Relaxed point defects in CaAl2O4 (P21/m)

Each is one defect in a periodic cell, named by the atoms that it adds and removes. Nearby atoms may have rearranged, and its site needn't be the most stable one. Unless it was free, the lattice is the bulk crystal's, which may come from another functional.

One interstitial H atom (Al32Ca16HO64, charge +1), loosely relaxed in r2SCAN:
113
Lattice="-4.1755 7.5232 -6.9067 -4.1755 -7.5232 -6.9067 -11.1192 0 0.0152" pbc="T T T"
Al -10.458 -0.94 -12.923
H -15.308 0.958 -12.338
O -17.426 -0.96 -11.69
O -14.584 -0.912 -11.72
O -11.877 -0.94 -11.693
O -9.003 -0.934 -11.728
Ca -13.214 -2.831 -10.853
Ca -7.658 -2.828 -10.858
Ca -7.662 0.942 -10.85
Ca -13.142 0.941 -10.818
Ca -10.412 -0.94 -9.861
Ca -10.413 2.818 -9.861
Ca -15.99 -0.945 -9.833
Ca -15.99 2.823 -9.833
O -14.637 -2.833 -8.992
O -11.775 -2.826 -9.014
O -9.082 -2.829 -8.994
O -6.215 -2.827 -9.021
O -14.635 0.939 -8.994
O -11.761 0.939 -9.009
O -9.072 0.939 -8.996
O -6.21 0.939 -9.024
O -14.637 4.711 -8.992
O -11.775 4.705 -9.013
O -9.081 4.707 -8.994
O -6.215 4.706 -9.021
Al -13.199 -2.8 -7.803
Al -7.629 -2.824 -7.794
Al -13.193 0.941 -7.789
Al -7.626 0.94 -7.792
Al -13.198 4.682 -7.802
Al -7.629 4.704 -7.794
Al -10.415 -6.584 -7.704
Al -4.915 -6.583 -7.688
Al -10.439 -2.811 -7.686
Al -4.888 -2.828 -7.685
Al -10.436 0.94 -7.68
Al -4.883 0.94 -7.682
Al -10.439 4.691 -7.685
Al -4.887 4.709 -7.684
O -13.181 -4.737 -7.374
O -10.451 -4.708 -7.401
O -7.653 -4.707 -7.401
O -4.867 -4.709 -7.426
O -13.207 -0.934 -7.404
O -10.424 -0.938 -7.422
O -7.645 -0.946 -7.4
O -4.869 -0.946 -7.425
O -13.207 2.815 -7.403
O -10.424 2.819 -7.422
O -7.644 2.827 -7.4
O -4.869 2.827 -7.425
O -13.179 6.619 -7.372
O -10.449 6.588 -7.401
O -7.653 6.587 -7.401
O -4.867 6.59 -7.426
O -14.586 -6.582 -6.396
O -9.051 -6.583 -6.387
O -6.271 -6.583 -6.407
O -14.59 -2.829 -6.395
O -11.827 -2.789 -6.412
O -9.05 -2.826 -6.385
O -6.265 -2.828 -6.41
O -14.601 0.941 -6.385
O -11.822 0.941 -6.408
O -9.036 0.94 -6.391
O -6.263 0.941 -6.414
O -14.59 4.71 -6.395
O -11.827 4.672 -6.412
O -9.049 4.707 -6.385
O -6.265 4.709 -6.41
O -11.721 -6.585 -6.214
Al -14.591 -4.701 -6.118
Al -9.023 -4.701 -6.129
Al -14.585 -0.941 -6.127
Al -9.024 -0.941 -6.133
Al -14.584 2.822 -6.126
Al -9.023 2.822 -6.133
Al -14.59 6.583 -6.117
Al -9.022 6.581 -6.128
Al -6.283 -4.702 -6.017
Al -11.86 -4.571 -6.009
Al -11.839 -0.919 -6.016
Al -6.278 -0.941 -6.022
Al -11.838 2.8 -6.015
Al -6.278 2.822 -6.021
Al -11.856 6.455 -6.006
O -13.252 -4.68 -4.785
O -10.413 -4.735 -4.816
O -7.703 -4.7 -4.787
O -4.828 -4.706 -4.821
O -13.256 -0.936 -4.793
O -10.39 -0.934 -4.816
O -7.696 -0.936 -4.788
O -4.83 -0.945 -4.821
O -13.256 2.82 -4.792
O -10.39 2.818 -4.816
O -7.696 2.818 -4.787
O -4.83 2.829 -4.821
Ca -3.483 -2.81 -3.952
Ca -9.045 0.942 -3.966
Ca -3.488 0.943 -3.963
Ca -9.038 -2.809 -3.945
Ca -6.249 -0.956 -2.961
Ca -11.825 -0.948 -2.957
Ca -11.825 2.826 -2.957
Ca -6.249 2.834 -2.961
O -10.503 0.939 -2.114
O -4.915 0.939 -2.095
O -2.054 0.939 -2.118
O -7.63 0.939 -2.019
Al -9.116 0.941 -0.943
Al -3.455 0.94 -0.892

One interstitial H atom (Al64Ca32HO128, charge -1), relaxed in r2SCAN:
225
Lattice="9.7352 -7.5232 6.8991 -9.7352 -7.5232 -6.8991 12.5033 0 -6.9295" pbc="T T T"
O 2.093 -8.464 -11.858
O 4.833 -8.463 -11.829
Ca 3.46 -6.677 -10.856
Ca 0.9 -8.464 -9.871
Ca 6.067 -8.464 -9.879
Ca 6.238 -4.708 -9.878
H 3.423 -8.463 -9.763
O 4.927 -10.425 -9.009
O 7.597 -10.347 -9.006
O -0.652 -6.578 -9.018
O 7.597 -6.581 -9.006
O 2.015 -6.492 -8.974
O 4.927 -6.503 -9.009
Al 3.489 -10.337 -7.821
Al 9.044 -10.342 -7.815
Al -2.067 -6.585 -7.801
Al 3.489 -6.591 -7.821
Al 9.044 -6.585 -7.815
Al 9.047 -2.828 -7.825
Al 0.669 -10.353 -7.682
Al 6.236 -10.354 -7.689
Al -4.881 -6.579 -7.695
Al 0.669 -6.574 -7.682
Al 6.237 -6.573 -7.689
Al 6.234 -2.822 -7.692
O 6.258 -12.236 -7.42
O 9.03 -12.221 -7.423
O -4.864 -8.464 -7.438
O -2.086 -8.464 -7.404
O 0.7 -8.464 -7.424
O 3.476 -8.464 -7.357
O 6.241 -8.464 -7.431
O 9.031 -8.464 -7.415
O 0.678 -4.691 -7.408
O 3.474 -4.697 -7.397
O 6.258 -4.692 -7.42
O 9.03 -4.706 -7.423
O 10.412 -14.104 -6.463
O 10.412 -2.823 -6.463
O -0.709 -10.345 -6.41
O 2.072 -10.348 -6.384
O 4.859 -10.349 -6.41
O 7.639 -10.345 -6.401
O 10.413 -10.344 -6.432
O 13.197 -10.346 -6.415
O -6.261 -6.581 -6.438
O -3.483 -6.584 -6.4
O -0.709 -6.583 -6.41
O 2.072 -6.58 -6.384
O 4.859 -6.578 -6.41
O 7.64 -6.582 -6.401
O 10.413 -6.583 -6.432
O 13.197 -6.581 -6.415
O 4.857 -2.816 -6.418
O 7.645 -2.816 -6.411
Al 13.214 -12.242 -6.153
Al 13.213 -8.464 -6.152
Al 13.214 -4.685 -6.153
Al 13.218 -0.941 -6.216
Al 7.658 -12.232 -6.142
Al -6.269 -8.464 -6.055
Al -3.468 -8.464 -6.135
Al 2.093 -8.464 -6.125
Al 7.649 -8.464 -6.148
Al 2.095 -4.706 -6.137
Al 7.658 -4.696 -6.142
Al 10.392 -0.94 -6.075
Al 4.841 -12.224 -6.027
Al 10.403 -12.229 -6.045
Al -0.721 -8.464 -6.023
Al 4.835 -8.464 -6.019
Al 10.398 -8.464 -6.037
Al -0.721 -4.7 -6.02
Al 4.841 -4.703 -6.027
Al 10.403 -4.698 -6.045
O 0.727 -12.228 -4.817
O 3.424 -12.229 -4.794
O 6.294 -12.232 -4.824
O 8.989 -12.231 -4.812
O 11.845 -12.228 -4.849
O 14.547 -12.227 -4.828
O -4.842 -8.464 -4.826
O -2.142 -8.464 -4.795
O 0.721 -8.464 -4.816
O 3.42 -8.464 -4.771
O 6.291 -8.464 -4.823
O 8.983 -8.464 -4.807
O 11.848 -8.464 -4.836
O 14.542 -8.464 -4.815
O -4.833 -4.708 -4.821
O -2.141 -4.706 -4.797
O 0.727 -4.7 -4.817
O 3.424 -4.699 -4.794
O 6.294 -4.695 -4.824
O 8.989 -4.696 -4.812
O 11.845 -4.699 -4.849
O 14.547 -4.7 -4.828
O 6.296 -0.941 -4.832
O 9.002 -0.94 -4.82
Ca 7.676 -14.127 -3.958
Ca 13.196 -10.362 -3.974
Ca 2.079 -10.345 -3.952
Ca 7.639 -10.349 -3.965
Ca 2.079 -6.582 -3.952
Ca 7.639 -6.578 -3.965
Ca 13.196 -6.565 -3.974
Ca 2.079 -2.824 -3.964
Ca 7.676 -2.801 -3.958
Ca 13.195 -2.727 -3.957
Ca -3.519 -10.325 -3.943
Ca -3.519 -6.602 -3.943
Ca -0.7 -12.213 -2.964
Ca 4.875 -12.226 -2.97
Ca 10.44 -12.231 -2.971
Ca -0.702 -8.464 -2.958
Ca 4.868 -8.464 -2.961
Ca 10.429 -8.464 -2.97
Ca 15.983 -8.464 -2.978
Ca -0.7 -4.714 -2.964
Ca 4.875 -4.702 -2.97
Ca 10.44 -4.696 -2.971
Ca 15.973 -4.696 -2.979
Ca 4.873 -0.941 -2.974
O 3.53 -14.094 -2.139
O 6.222 -14.106 -2.105
O -2.043 -10.338 -2.114
O 0.654 -10.337 -2.091
O 3.521 -10.343 -2.117
O 6.216 -10.343 -2.099
O 9.079 -10.343 -2.124
O 11.773 -10.344 -2.103
O 14.638 -10.344 -2.132
O 17.329 -10.347 -2.119
O -2.043 -6.59 -2.114
O 0.654 -6.59 -2.091
O 3.522 -6.585 -2.117
O 6.216 -6.584 -2.099
O 9.079 -6.585 -2.124
O 11.773 -6.583 -2.103
O 14.638 -6.584 -2.132
O 17.329 -6.58 -2.119
O 11.75 -2.912 -2.075
O -2.046 -2.836 -2.134
O 0.653 -2.842 -2.121
O 3.53 -2.833 -2.139
O 6.222 -2.822 -2.105
O 9.083 -2.827 -2.119
Al 2.105 -14.101 -0.915
Al 2.102 -10.345 -0.889
Al 7.662 -10.345 -0.898
Al 13.223 -10.349 -0.902
Al 2.102 -6.582 -0.889
Al 7.662 -6.582 -0.898
Al 13.223 -6.579 -0.902
Al 18.782 -6.577 -0.926
Al 2.105 -2.827 -0.915
Al 7.668 -2.819 -0.902
Al -0.711 -14.102 -0.8
Al -0.711 -10.345 -0.773
Al 4.848 -10.346 -0.782
Al 10.407 -10.346 -0.784
Al -0.711 -6.583 -0.773
Al 4.848 -6.582 -0.782
Al 10.406 -6.582 -0.784
Al 15.969 -6.582 -0.793
Al -0.711 -2.825 -0.8
Al 4.854 -2.825 -0.796
O -0.694 -0.94 -0.586
O 2.094 -0.941 -0.573
O -0.695 -12.221 -0.524
O 2.09 -12.22 -0.509
O 4.87 -12.222 -0.527
O 7.647 -12.224 -0.505
O -0.695 -8.464 -0.511
O 2.089 -8.464 -0.495
O 4.866 -8.464 -0.521
O 7.645 -8.464 -0.509
O 10.424 -8.464 -0.53
O 13.208 -8.464 -0.514
O 15.987 -8.464 -0.538
O 18.764 -8.464 -0.544
O -0.695 -4.707 -0.524
O 2.09 -4.707 -0.508
O 4.87 -4.705 -0.527
O 7.647 -4.704 -0.505
O 10.413 -4.713 -0.509
O 13.209 -4.708 -0.497
O 0.697 -14.109 0.474
O 3.472 -10.344 0.491
O 6.252 -10.345 0.506
O 9.024 -10.339 0.488
O 11.812 -10.341 0.502
O 3.472 -6.583 0.491
O 6.252 -6.583 0.506
O 9.024 -6.589 0.488
O 11.812 -6.586 0.502
O 14.592 -6.588 0.481
O 17.38 -6.588 0.488
O 0.697 -2.819 0.474
O 3.474 -2.823 0.461
O 6.252 -2.82 0.499
Al 17.399 -8.464 0.749
Al 6.269 -12.231 0.766
Al 6.268 -8.464 0.765
Al 11.831 -8.464 0.758
Al 6.269 -4.696 0.766
Al 11.83 -4.698 0.763
Al 3.453 -12.231 0.877
Al 3.455 -8.464 0.884
Al 9.013 -8.464 0.874
Al 14.579 -8.464 0.869
Al 3.453 -4.697 0.877
Al 9.014 -4.704 0.879
O 4.903 -8.464 2.084
O 7.594 -8.464 2.101
O 10.464 -8.464 2.071
O 13.16 -8.464 2.095
O 4.902 -4.696 2.078
O 7.594 -4.698 2.102
Ca 6.247 -10.351 2.944
Ca 6.247 -6.576 2.944
Ca 11.814 -6.58 2.935
Ca 9.044 -8.464 3.925
O 7.689 -6.569 4.765
O 10.389 -6.562 4.778

One interstitial H atom (Al64Ca32HO128, atomic moments summing to 0.6 μB), relaxed in r2SCAN:
225
Lattice="9.7352 -7.5232 6.8991 -9.7352 -7.5232 -6.8991 12.5033 0 -6.9295" pbc="T T T"
O 2.107 -8.464 -11.759
O 4.814 -8.463 -11.737
Ca 3.461 -6.586 -10.88
Ca 0.708 -8.464 -9.878
Ca 6.234 -8.464 -9.883
Ca 6.251 -4.699 -9.88
H 3.419 -8.464 -9.444
O 4.907 -10.368 -9.027
O 7.597 -10.344 -9.013
O -0.654 -6.584 -9.026
O 2.036 -6.557 -8.998
O 4.907 -6.56 -9.027
O 7.597 -6.584 -9.013
Al 3.488 -10.364 -7.8
Al 9.047 -10.344 -7.814
Al -2.071 -6.583 -7.799
Al 3.488 -6.564 -7.8
Al 9.047 -6.584 -7.814
Al 9.047 -2.823 -7.816
Al 0.671 -10.348 -7.686
Al 6.234 -10.348 -7.694
Al -4.886 -6.582 -7.683
Al 0.671 -6.58 -7.686
Al 6.234 -6.58 -7.693
Al 6.233 -2.821 -7.695
O 6.25 -12.227 -7.432
O 9.031 -12.224 -7.422
O -4.869 -8.464 -7.423
O -2.086 -8.464 -7.405
O 0.695 -8.464 -7.43
O 3.474 -8.464 -7.404
O 6.245 -8.464 -7.435
O 9.032 -8.464 -7.42
O 0.688 -4.7 -7.424
O 3.473 -4.696 -7.407
O 6.25 -4.7 -7.432
O 9.031 -4.703 -7.422
O 10.413 -14.105 -6.437
O 13.197 -14.105 -6.423
O -0.705 -10.344 -6.415
O 2.078 -10.346 -6.398
O 4.854 -10.346 -6.42
O 7.637 -10.344 -6.408
O 10.413 -10.344 -6.432
O 13.197 -10.344 -6.417
O -6.265 -6.582 -6.413
O -3.482 -6.583 -6.395
O -0.705 -6.583 -6.415
O 2.079 -6.581 -6.398
O 4.854 -6.581 -6.42
O 7.637 -6.583 -6.408
O 10.413 -6.583 -6.432
O 13.197 -6.583 -6.417
O 4.855 -2.819 -6.421
O 7.639 -2.82 -6.409
O 10.413 -2.822 -6.437
O 13.197 -2.822 -6.423
Al 13.214 -12.225 -6.16
Al 13.214 -8.464 -6.156
Al 13.214 -4.702 -6.16
Al 13.214 -0.94 -6.166
Al 7.655 -12.226 -6.147
Al -3.466 -8.464 -6.134
Al 2.09 -8.464 -6.137
Al 7.655 -8.464 -6.148
Al 2.093 -4.699 -6.137
Al 7.655 -4.701 -6.147
Al 4.841 -12.229 -6.026
Al 10.399 -12.225 -6.041
Al -6.278 -8.464 -6.024
Al -0.722 -8.464 -6.023
Al 4.844 -8.464 -6.026
Al 10.399 -8.464 -6.038
Al -0.721 -4.701 -6.022
Al 4.841 -4.698 -6.026
Al 10.399 -4.702 -6.041
Al 10.398 -0.94 -6.047
O 0.728 -12.226 -4.821
O 3.423 -12.227 -4.8
O 6.29 -12.227 -4.828
O 8.984 -12.226 -4.811
O 11.848 -12.225 -4.842
O 14.543 -12.224 -4.821
O -4.832 -8.464 -4.817
O -2.138 -8.463 -4.795
O 0.728 -8.464 -4.823
O 3.423 -8.463 -4.803
O 6.29 -8.464 -4.829
O 8.983 -8.463 -4.81
O 11.848 -8.464 -4.838
O 14.543 -8.463 -4.818
O -4.831 -4.703 -4.817
O -2.137 -4.702 -4.796
O 0.728 -4.701 -4.821
O 3.423 -4.699 -4.8
O 6.29 -4.7 -4.828
O 8.984 -4.701 -4.811
O 11.848 -4.702 -4.842
O 14.543 -4.702 -4.821
O 6.291 -0.94 -4.83
O 8.985 -0.94 -4.812
Ca 7.64 -14.108 -3.964
Ca 2.077 -10.346 -3.955
Ca 7.637 -10.345 -3.964
Ca 13.196 -10.345 -3.973
Ca 2.077 -6.581 -3.955
Ca 7.637 -6.582 -3.964
Ca 13.196 -6.581 -3.973
Ca 2.076 -2.819 -3.957
Ca 7.64 -2.819 -3.964
Ca 13.196 -2.818 -3.981
Ca -3.487 -10.343 -3.95
Ca -3.487 -6.584 -3.95
Ca -0.695 -12.224 -2.959
Ca 4.869 -12.225 -2.965
Ca 10.427 -12.222 -2.973
Ca -0.694 -8.464 -2.958
Ca 4.867 -8.464 -2.964
Ca 10.427 -8.464 -2.973
Ca 15.986 -8.464 -2.98
Ca -0.695 -4.704 -2.959
Ca 4.869 -4.702 -2.965
Ca 10.427 -4.705 -2.973
Ca 15.986 -4.705 -2.981
Ca 4.867 -0.941 -2.967
O 3.522 -14.104 -2.123
O 6.215 -14.106 -2.1
O -2.04 -10.343 -2.113
O 0.655 -10.343 -2.093
O 3.521 -10.344 -2.12
O 6.214 -10.344 -2.1
O 9.08 -10.344 -2.127
O 11.774 -10.344 -2.105
O 14.639 -10.344 -2.134
O 17.333 -10.345 -2.115
O -2.04 -6.585 -2.113
O 0.655 -6.584 -2.092
O 3.521 -6.584 -2.121
O 6.215 -6.584 -2.1
O 9.08 -6.584 -2.127
O 11.774 -6.583 -2.105
O 14.639 -6.584 -2.134
O 17.333 -6.582 -2.115
O -2.041 -2.824 -2.116
O 0.654 -2.825 -2.096
O 3.522 -2.824 -2.123
O 6.215 -2.821 -2.1
O 9.082 -2.821 -2.127
O 11.771 -2.847 -2.099
Al 2.104 -14.105 -0.896
Al 2.104 -10.344 -0.892
Al 7.663 -10.344 -0.899
Al 13.223 -10.342 -0.905
Al 2.104 -6.584 -0.892
Al 7.663 -6.583 -0.899
Al 13.223 -6.585 -0.905
Al 18.782 -6.581 -0.917
Al 2.104 -2.823 -0.896
Al 7.664 -2.821 -0.9
Al -0.712 -14.105 -0.779
Al -0.711 -10.344 -0.774
Al 4.849 -10.344 -0.782
Al 10.408 -10.344 -0.788
Al -0.711 -6.583 -0.774
Al 4.849 -6.583 -0.782
Al 10.408 -6.583 -0.788
Al 15.968 -6.583 -0.796
Al -0.712 -2.822 -0.779
Al 4.849 -2.822 -0.784
O -0.695 -12.224 -0.517
O 2.09 -12.224 -0.502
O 4.866 -12.225 -0.523
O 7.649 -12.225 -0.507
O -0.695 -8.464 -0.514
O 2.089 -8.464 -0.499
O 4.866 -8.464 -0.522
O 7.648 -8.464 -0.507
O 10.425 -8.464 -0.529
O 13.208 -8.464 -0.513
O 15.985 -8.464 -0.536
O 18.767 -8.464 -0.526
O -0.695 -4.703 -0.517
O 2.09 -4.703 -0.502
O 4.866 -4.703 -0.523
O 7.649 -4.702 -0.507
O 10.424 -4.704 -0.525
O 13.208 -4.708 -0.508
O -0.695 -0.94 -0.526
O 2.089 -0.94 -0.512
O 3.471 -10.344 0.49
O 6.254 -10.345 0.505
O 9.029 -10.344 0.484
O 11.812 -10.343 0.5
O 3.471 -6.583 0.49
O 6.254 -6.582 0.505
O 9.029 -6.584 0.484
O 11.812 -6.584 0.5
O 14.59 -6.585 0.478
O 17.374 -6.583 0.49
O 3.47 -2.822 0.486
O 6.254 -2.821 0.504
Al 17.391 -8.464 0.75
Al 6.27 -12.226 0.765
Al 6.27 -8.464 0.765
Al 11.829 -8.464 0.759
Al 6.27 -4.701 0.765
Al 11.828 -4.705 0.762
Al 3.455 -12.225 0.881
Al 3.455 -8.464 0.883
Al 9.014 -8.464 0.876
Al 14.576 -8.464 0.87
Al 3.455 -4.702 0.881
Al 9.014 -4.703 0.877
O 4.904 -8.464 2.083
O 7.597 -8.463 2.103
O 10.464 -8.464 2.076
O 13.158 -8.463 2.097
O 4.904 -4.701 2.082
O 7.598 -4.701 2.103
Ca 6.251 -10.345 2.948
Ca 6.251 -6.582 2.948
Ca 11.811 -6.584 2.943
Ca 9.041 -8.464 3.939
O 7.694 -6.581 4.783
O 10.389 -6.58 4.803
